Relaxed structures: P-3m1 Ta2C(01-11) on Fm-3m MgO(100)

3 cells of Ta2C(01-11) on 6 of MgO(100), with [11-2-3] along [011]; the film is strained by +3.0% and −2.5% in the plane and −0.1% along its normal. The learned potential PET-MAD placed the film on the substrate, for up to three pairs of terminations. DFT then relaxed up to 6 Å on each side of the interface, with the rest of the substrate held and the rest of the film rigid, and the same atoms of each slab alone.

The strained slab of P-3m1 Ta2C(01-11) alone (15 C and 30 Ta atoms), relaxed in r2SCAN+rVV10:
45
Lattice="-5.9181 0 0 -2.9591 -8.8772 0 0 0 23.04" pbc="T T F"
C -6.333 -8.82 6.684
C -5.346 -5.861 6.684
C -4.36 -2.902 6.684
Ta -4.432 -7.786 6.769
Ta -3.446 -4.827 6.769
Ta -2.459 -1.868 6.769
Ta -7.227 -6.892 7.022
Ta -6.241 -3.933 7.022
Ta -5.255 -0.974 7.022
Ta -6.126 -8.844 9.012
Ta -5.14 -5.885 9.012
Ta -4.154 -2.926 9.012
C -7.093 -6.924 9.165
C -6.107 -3.965 9.165
C -5.12 -1.006 9.165
Ta -3.13 -7.954 9.348
Ta -2.144 -4.995 9.348
Ta -1.158 -2.036 9.348
Ta -6.865 -6.978 11.335
Ta -5.878 -4.019 11.335
Ta -4.892 -1.06 11.335
C -2.91 -8.029 11.52
C -1.924 -5.069 11.52
C -0.937 -2.11 11.52
Ta -3.885 -6.121 11.708
Ta -2.898 -3.162 11.708
Ta -1.912 -0.203 11.708
Ta -8.625 -8.128 13.714
Ta -7.639 -5.168 13.714
Ta -6.652 -2.209 13.714
C -3.665 -6.184 13.889
C -2.678 -3.225 13.889
C -1.692 -0.266 13.889
Ta -5.602 -7.205 13.996
Ta -4.615 -4.245 13.996
Ta -3.629 -1.286 13.996
Ta -3.57 -6.209 16.008
Ta -2.584 -3.25 16.008
Ta -1.598 -0.291 16.008
Ta -7.325 -8.249 16.257
C -5.458 -7.221 16.311
Ta -6.338 -5.29 16.257
C -4.471 -4.262 16.311
Ta -5.352 -2.331 16.257
C -3.485 -1.303 16.311
